Relaxed structures from a DFT study of the aqueous cleavage of the Hf-N bond of Hf(NH2)3-NHHf(NH2)3 (a cluster model of a nitrogen-rich nitride of Hf) by H3PO4; 3 further explicit waters

They can include metastable forms and fragments. Learned potentials proposed many of the starting structures.

The reactants' complex (22 H, 2 Hf, 7 N, 7 O and 1 P atoms, singlet), relaxed in B3LYP-D4 in a continuum of water:
39
pbc="F F F"
N 0.695 -0.659 2.11
Hf -1.209 0.528 1.346
N -2.252 -1.201 2.654
N -0.972 1.395 3.6
N -1.631 -0.686 -0.291
Hf -0.939 -0.552 -2.26
N 0.909 0.278 -3.507
N 0.599 -2.272 -2.01
N -1.449 1.738 -2.289
O 3.404 0.011 -2.113
P 3.223 -0.005 -0.605
O 2.698 1.308 -0.026
O 2.445 -1.22 -0.098
O 4.772 -0.17 -0.053
O 0.109 1.715 0.451
O -2.186 -1.313 -3.385
O -2.853 1.738 1.444
H 1.264 -0.103 2.754
H 1.814 0.211 -2.995
H -1.993 -2.135 2.325
H -2.051 -1.186 3.658
H -0.415 2.255 3.587
H -1.88 1.653 3.997
H -0.523 0.777 4.282
H 0.823 1.248 -3.824
H 1.021 -0.283 -4.358
H 1.084 -2.555 -2.866
H 1.325 -1.963 -1.327
H -2.438 1.907 -2.082
H -0.914 2.158 -1.517
H 1.074 1.561 0.251
H 0.166 -3.117 -1.628
H -1.231 2.261 -3.142
H 4.814 -0.175 0.917
H -2.399 -1.355 -0.155
H 1.317 -0.882 1.306
H -3.271 -1.143 2.569
H -3.458 1.774 0.69
H 0.51 -1.542 2.592

The products' complex (22 H, 2 Hf, 7 N, 7 O and 1 P atoms, singlet), relaxed in B3LYP-D4 in a continuum of water:
39
pbc="F F F"
N 2.256 -0.423 0.164
Hf 1.728 1.192 -1.494
N 3.147 2.562 0.077
N 3.818 0.437 -2.275
N 0.166 1.943 0.022
Hf -2.274 -0.881 0.692
N -1.14 -1.913 -1.098
N -4.475 -0.536 1.491
N -3.407 -2.944 0.351
O -0.09 -1.258 3.972
P -0.408 -0.348 2.806
O -1.968 -0.074 2.677
O 0.386 0.949 2.791
O -0.248 -1.1 1.408
O 1.834 2.866 -2.648
O -2.438 0.628 -0.379
O 0.646 -0.01 -2.421
H 2.652 -1.274 -0.244
H -1.754 -2.228 -1.853
H 3.012 2.334 1.066
H 4.154 2.494 -0.094
H 4.607 0.685 -1.67
H 3.848 -0.581 -2.384
H 4.028 0.832 -3.197
H -0.471 -1.243 -1.529
H -0.597 -2.731 -0.808
H -4.552 0.428 1.825
H -4.731 -1.136 2.281
H -4.022 -2.911 -0.47
H -4 -3.222 1.139
H 1.406 2.933 -3.512
H -5.206 -0.657 0.783
H -2.762 -3.723 0.191
H 0.345 1.668 1.007
H 0.094 2.964 0.012
H 2.903 -0.132 0.9
H 2.912 3.554 -0.021
H -0.779 1.567 -0.194
H 1.378 -0.711 0.635

An intermediate (22 H, 2 Hf, 7 N, 7 O and 1 P atoms, singlet), relaxed in B3LYP-D4 in a continuum of water:
39
pbc="F F F"
N 0.918 -0.077 -2.314
Hf -0.866 -1.319 -1.371
N 1.185 -2.597 -0.808
N -0.611 -2.292 -3.531
N -0.534 -0.63 0.765
Hf 0.228 1.421 1.384
N -2.152 1.66 1.696
N -0.694 2.364 -0.57
N -0.219 0.697 3.603
O 4.143 1.506 1.084
P 2.928 0.654 0.797
O 3.232 -0.678 0.139
O 2.022 0.466 2.089
O 1.833 1.461 -0.043
O -2.1 0.036 -1.775
O 0.395 3.248 2.185
O -2.039 -2.935 -0.939
H 0.593 0.558 -3.047
H -2.692 1.363 0.878
H 1.009 -3.305 -0.091
H 1.603 -3.095 -1.598
H -1.453 -2.81 -3.795
H -0.451 -1.604 -4.273
H 0.164 -2.959 -3.586
H -2.544 1.142 2.487
H -2.395 2.642 1.856
H 0.048 2.694 -1.191
H -1.24 1.651 -1.094
H 0.673 0.634 4.1
H -0.817 1.324 4.148
H 0.081 -1.302 1.234
H -1.315 3.16 -0.406
H -0.645 -0.232 3.658
H -0.09 3.866 2.744
H -1.454 -0.794 1.184
H 1.344 0.51 -1.576
H 1.918 -1.968 -0.435
H -1.681 -3.83 -0.862
H 1.674 -0.63 -2.723

An intermediate (22 H, 2 Hf, 7 N, 7 O and 1 P atoms, singlet), relaxed in B3LYP-D4 in a continuum of water:
39
pbc="F F F"
N 1.479 2.286 -2.491
Hf 0.574 0.111 -1.926
N 2.523 0.183 -0.61
N 2.314 -0.57 -3.494
N -0.514 1.072 -0.432
Hf -0.922 0.473 1.499
N -2.084 -1.467 0.839
N -1.842 -0.271 3.641
N -3.136 1.3 1.247
O 1.252 -2.814 3.204
P 1.241 -2.258 1.785
O 0.593 -0.786 1.853
O 0.328 -3.075 0.845
O 2.64 -2.072 1.189
O 0.264 -1.803 -1.514
O -0.455 2.141 2.538
O -0.583 0.37 -3.559
H 2.057 2.311 -3.335
H -2.848 -1.785 1.439
H 2.584 -0.651 0.013
H 3.406 0.234 -1.122
H 1.884 -0.943 -4.345
H 2.961 0.163 -3.799
H 2.896 -1.322 -3.114
H -2.464 -1.399 -0.108
H -1.364 -2.213 0.823
H -2.595 0.312 4.017
H -2.192 -1.232 3.653
H -3.75 1.15 2.053
H -3.621 0.901 0.439
H 0.305 -2.324 -0.665
H -1.087 -0.237 4.332
H -3.113 2.313 1.095
H -0.579 2.365 3.469
H -0.49 0.924 -4.343
H 0.705 2.935 -2.663
H 2.508 0.997 0.01
H -0.915 1.973 -0.716
H 2.041 2.709 -1.748

An intermediate (22 H, 2 Hf, 7 N, 7 O and 1 P atoms, singlet), relaxed in B3LYP-D4 in a continuum of water:
39
pbc="F F F"
N 3.682 -0.326 1.946
Hf 1.356 -0.458 1.546
N 2.039 1.279 0.132
N 1.178 1.508 2.935
N -0.799 -0.012 1.138
Hf -1.573 0.628 -0.9
N -3.738 0.167 -0.022
N -2.889 0.597 -2.861
N -1.686 -1.846 -1.219
O 1.037 -1.849 -2.381
P 1.158 -0.388 -2.881
O 0.06 0.455 -2.08
O 0.841 -0.269 -4.368
O 2.515 0.214 -2.494
O 1.461 -1.853 0.191
O -1.679 2.465 -0.563
O 1.213 -1.511 3.232
H 4.233 -0.304 1.082
H -4.418 0.882 -0.294
H 1.276 1.941 -0.038
H 2.827 1.836 0.471
H 2.082 1.834 3.29
H 0.604 1.316 3.761
H 0.75 2.314 2.471
H -3.738 0.154 1.003
H -4.129 -0.732 -0.318
H -3.202 -0.335 -3.148
H -3.73 1.179 -2.804
H -1.745 -2.417 -0.373
H -2.413 -2.194 -1.848
H 1.328 -1.9 -0.81
H -2.338 0.964 -3.642
H -0.777 -2.054 -1.662
H -1.161 0.67 1.812
H -1.269 -0.892 1.379
H 3.973 0.491 2.492
H 2.297 0.905 -0.807
H 1.373 -1.313 4.163
H 4 -1.147 2.47

An intermediate (22 H, 2 Hf, 7 N, 7 O and 1 P atoms, singlet), relaxed in B3LYP-D4 in a continuum of water:
39
pbc="F F F"
N -1.139 1.041 -2.057
Hf -2.106 -0.136 -0.264
N -3.604 -0.576 -2.06
N -0.855 -1.796 -1.369
N -0.393 -0.427 1.116
Hf 1.745 0.361 0.658
N 1.868 -0.542 -1.28
N 1.978 0.005 3.045
N 2.24 -1.979 1.027
O 1.07 2.206 1.658
P 0.86 3.112 0.381
O 1.85 4.258 0.322
O -0.59 3.571 0.25
O 1.199 1.992 -0.694
O -3.458 -1.197 0.743
O 3.74 0.775 0.853
O -2.435 1.682 0.427
H -0.894 0.513 -2.897
H -0.323 -1.425 1.337
H -3.239 -0.436 -3.006
H -3.951 -1.539 -2.022
H -0.842 -2.683 -0.857
H -1.142 -2.017 -2.325
H 0.131 -1.449 -1.408
H 2.383 -1.389 -1.519
H 1.83 0.042 -2.116
H 2.845 -0.459 3.325
H 1.98 0.928 3.486
H 3.242 -2.139 0.892
H 1.763 -2.578 0.349
H -4.278 -1.675 0.57
H 1.215 -0.52 3.481
H 2.015 -2.357 1.95
H 4.159 1.086 1.666
H -1.771 2.431 0.368
H -1.723 1.824 -2.361
H -4.431 0.025 -1.981
H -0.678 0.018 1.994
H -0.261 1.449 -1.683

A reactant or product on its own (8 H, 1 Hf, 3 N, 4 O and 1 P atoms, singlet), relaxed in B3LYP-D4 in a continuum of water:
17
pbc="F F F"
N -0.783 0.813 2.444
Hf 0.186 0.176 0.783
N 0.925 2.047 -0.277
N 1.872 -0.835 1.263
O -1.017 -0.771 -0.476
P -1.012 -1.735 -1.748
O 0.392 -1.927 -2.237
O -1.743 -0.831 -2.885
O -1.855 -2.938 -1.446
H -0.324 1.051 3.326
H -1.794 0.901 2.557
H 1.432 1.817 -1.141
H 0.155 2.671 -0.544
H 2.389 -0.766 2.142
H 2.307 -1.547 0.672
H -2.697 -0.725 -2.735
H 1.568 2.601 0.301
